Relaxed structures: Fm-3m CaS(100) on I4/mmm K2HgO2(001)

1 cell of CaS(100) on 1 of K2HgO2(001), with [01-1] along [010]; the film is strained by −4.1% and −4.1% in the plane and +1.4% along its normal. The learned potential PET-MAD placed the film on the substrate, for up to three pairs of terminations. DFT then relaxed up to 6 Å on each side of the interface, with the rest of the substrate held and the rest of the film rigid, and the same atoms of each slab alone.

The interface (7 Ca, 3 Hg, 6 K, 6 O and 7 S atoms), relaxed in r2SCAN+rVV10:
29
Lattice="3.856 0 0 0 3.856 0 0 0 51.84" pbc="T T F"
K 1.935 1.931 6.726
O 0.008 0.003 7.147
Hg 0.004 0.003 9.122
O 3.851 3.855 11.092
K 1.928 1.928 11.478
K 0 0 13.717
O 1.928 1.928 14.108
Hg 1.928 1.928 16.094
O 1.928 1.928 18.081
K 0 0 18.472
K 1.928 1.928 20.711
O 0 0 21.087
Hg 3.848 3.855 23.057
O 3.842 3.854 25.025
K 1.915 1.926 25.114
Ca 3.839 3.854 27.906
S 1.911 1.926 28.005
Ca 1.91 1.926 30.833
S 3.838 3.854 30.794
S 1.909 1.926 33.686
Ca 3.837 3.854 33.686
Ca 1.909 1.926 36.569
S 3.837 3.854 36.569
S 1.909 1.926 39.451
Ca 3.837 3.854 39.451
Ca 1.912 1.927 42.341
S 3.84 3.855 42.308
Ca 3.84 3.853 45.145
S 1.913 1.925 45.233

The strained slab of Fm-3m CaS(100) alone (7 Ca and 7 S atoms), relaxed in r2SCAN+rVV10:
14
Lattice="3.856 0 0 0 3.856 0 0 0 30.72" pbc="T T F"
S 1.902 1.925 6.691
Ca 3.83 3.854 6.79
Ca 1.901 1.927 9.586
S 3.829 3.855 9.609
Ca 3.829 0.002 12.475
S 1.901 1.93 12.475
S 3.829 0.002 15.357
Ca 1.901 1.93 15.357
Ca 3.829 0.002 18.239
S 1.901 1.93 18.239
S 3.832 0.003 21.096
Ca 1.905 1.931 21.129
Ca 3.833 0.001 23.933
S 1.905 1.929 24.021
